Relaxed structures: Im-3m K(110) on P63/mmc Ti(10-11)

4 cells of K(110) on 5 of Ti(10-11), with [1-11] along [4-51-3]; the film is strained by −0.3% and −2.4% in the plane and +0.1% along its normal. The learned potential PET-MAD placed the film on the substrate, for up to three pairs of terminations. DFT then relaxed up to 6 Å on each side of the interface, with the rest of the substrate held and the rest of the film rigid, and the same atoms of each slab alone.

The interface (K16Ti60), relaxed in r2SCAN+rVV10:
76
Lattice="-7.325 -5.2863 0 7.325 -5.2863 0 0 0 40.32" pbc="T T F"
Ti -5.869 -5.401 7.4
Ti -2.938 -5.401 7.4
Ti -0.009 -5.4 7.4
Ti 2.922 -5.401 7.4
Ti 5.852 -5.401 7.4
Ti -1.476 -7.837 7.786
Ti 1.454 -7.837 7.786
Ti -2.941 -2.551 7.786
Ti -0.011 -2.551 7.786
Ti 2.919 -2.551 7.786
Ti 0.001 -9.565 9.428
Ti -4.394 -4.278 9.428
Ti -1.464 -4.278 9.428
Ti 1.466 -4.278 9.428
Ti 4.396 -4.278 9.428
Ti -2.934 -6.689 9.859
Ti -0.004 -6.689 9.859
Ti 2.926 -6.689 9.859
Ti -1.469 -1.403 9.859
Ti 1.461 -1.403 9.859
Ti -1.466 -8.329 11.693
Ti 1.464 -8.329 11.693
Ti -2.931 -3.043 11.693
Ti -0.001 -3.043 11.693
Ti 2.929 -3.043 11.693
Ti -4.395 -5.483 12.062
Ti -1.465 -5.483 12.062
Ti 1.465 -5.483 12.062
Ti 4.395 -5.483 12.062
Ti 0 -0.197 12.062
Ti -2.93 -7.111 13.917
Ti 0 -7.111 13.917
Ti 2.93 -7.111 13.917
Ti -1.465 -1.825 13.917
Ti 1.465 -1.825 13.917
Ti -5.861 -4.265 14.261
Ti -2.926 -4.267 14.287
Ti -0.003 -4.264 14.277
Ti 2.932 -4.263 14.269
Ti 5.858 -4.271 14.289
Ti -4.412 -5.858 16.161
Ti -1.454 -5.857 16.188
Ti 1.469 -5.852 16.161
Ti 4.377 -5.862 16.179
Ti 0.021 -0.58 16.171
Ti -2.939 -8.284 16.506
Ti 0.012 -8.295 16.498
Ti 2.92 -8.293 16.504
Ti -1.459 -2.995 16.518
Ti 1.469 -3.009 16.518
Ti -2.924 -4.687 18.302
Ti 5.859 -4.69 18.27
Ti -5.873 -4.707 18.397
Ti -0.014 -4.693 18.372
Ti 2.955 -4.701 18.387
Ti 1.453 -7.152 18.557
Ti -4.37 -7.139 18.588
Ti -1.457 -7.143 18.648
Ti 4.392 -7.139 18.645
Ti -0.01 -1.856 18.627
K -1.99 -4.746 21.671
K 5.813 -4.743 21.657
K 1.882 -2.441 21.845
K 1.923 -7.163 21.867
K -1.781 -7.434 25.598
K -5.433 -4.787 25.637
K -1.78 -2.125 25.598
K 1.869 -4.784 25.771
K 1.872 -7.428 29.287
K -1.79 -4.785 29.287
K 5.535 -4.785 29.287
K 1.872 -2.141 29.287
K -1.789 -7.429 33.036
K -5.451 -4.786 33.036
K 1.874 -4.786 33.036
K -1.789 -2.143 33.036

The strained slab of Im-3m K(110) alone (K16), relaxed in r2SCAN+rVV10:
16
Lattice="-7.325 -5.2863 0 7.325 -5.2863 0 0 0 25.6" pbc="T T F"
K 2.159 -7.517 7.202
K -1.478 -4.863 7.229
K 5.706 -4.765 7.246
K 2.07 -2.069 7.169
K -1.786 -7.434 10.999
K -5.491 -4.8 11.002
K 1.858 -4.753 10.958
K -1.855 -2.153 10.953
K 1.857 -7.442 14.681
K -1.806 -4.798 14.681
K 5.519 -4.798 14.681
K 1.857 -2.155 14.681
K -1.804 -7.443 18.431
K -5.467 -4.8 18.431
K 1.858 -4.8 18.431
K -1.804 -2.157 18.431
